Relaxed structures from a DFT study of perovskite SrTiO3 with 1 Zr for Ti in 4 formula units; (001) film at -2% biaxial strain

They can include metastable forms, forms that only their symmetry keeps from distorting, and reference structures, such as a clean host or a free molecule. Many lattices were held, and may come from another functional. Learned potentials proposed many of the starting structures, and made any amorphous part.

A crystal, started in the perovskite structure (Sr4Ti3ZrO12), relaxed in PBEsol while clamped as a (001) film:
{"group": "P4", "cell": {"a": 5.471, "c": 8.081}, "sites": [["O", "1a", 0, 0, 0.0077], ["O", "1a", 0, 0, 0.4912], ["O", "1b", 0.5, 0.5, 0.0065], ["O", "1b", 0.5, 0.5, 0.5006], ["O", "4d", 0.2018, 0.3157, 0.7511], ["O", "4d", 0.2264, 0.7261, 0.2507], ["Sr", "2c", 0, 0.5, 0.0037], ["Sr", "2c", 0, 0.5, 0.4855], ["Ti", "1a", 0, 0, 0.247], ["Ti", "1b", 0.5, 0.5, 0.2346], ["Ti", "1b", 0.5, 0.5, 0.7313], ["Zr", "1a", 0, 0, 0.7469]]}

A crystal, started in the perovskite structure (Sr4Ti3ZrO12), relaxed in r2SCAN+rVV10 while clamped as a (001) film:
{"group": "P4", "cell": {"a": 5.478, "c": 8.093}, "sites": [["O", "1a", 0, 0, 0.0078], ["O", "1a", 0, 0, 0.4909], ["O", "1b", 0.5, 0.5, 0.0069], ["O", "1b", 0.5, 0.5, 0.5007], ["O", "4d", 0.2034, 0.3144, 0.7509], ["O", "4d", 0.2308, 0.7305, 0.2505], ["Sr", "2c", 0, 0.5, 0.0041], ["Sr", "2c", 0, 0.5, 0.4852], ["Ti", "1a", 0, 0, 0.2471], ["Ti", "1b", 0.5, 0.5, 0.2349], ["Ti", "1b", 0.5, 0.5, 0.7318], ["Zr", "1a", 0, 0, 0.747]]}

A crystal, started in the perovskite structure (Sr4Ti3ZrO12), relaxed in LDA while clamped as a (001) film:
{"group": "P4", "cell": {"a": 5.416, "c": 8.007}, "sites": [["O", "1a", 0, 0, 0.0075], ["O", "1a", 0, 0, 0.4908], ["O", "1b", 0.5, 0.5, 0.005], ["O", "1b", 0.5, 0.5, 0.4995], ["O", "4d", 0.199, 0.319, 0.7507], ["O", "4d", 0.2245, 0.7241, 0.2503], ["Sr", "2c", 0, 0.5, 0.0046], ["Sr", "2c", 0, 0.5, 0.4859], ["Ti", "1a", 0, 0, 0.2474], ["Ti", "1b", 0.5, 0.5, 0.2358], ["Ti", "1b", 0.5, 0.5, 0.733], ["Zr", "1a", 0, 0, 0.7473]]}
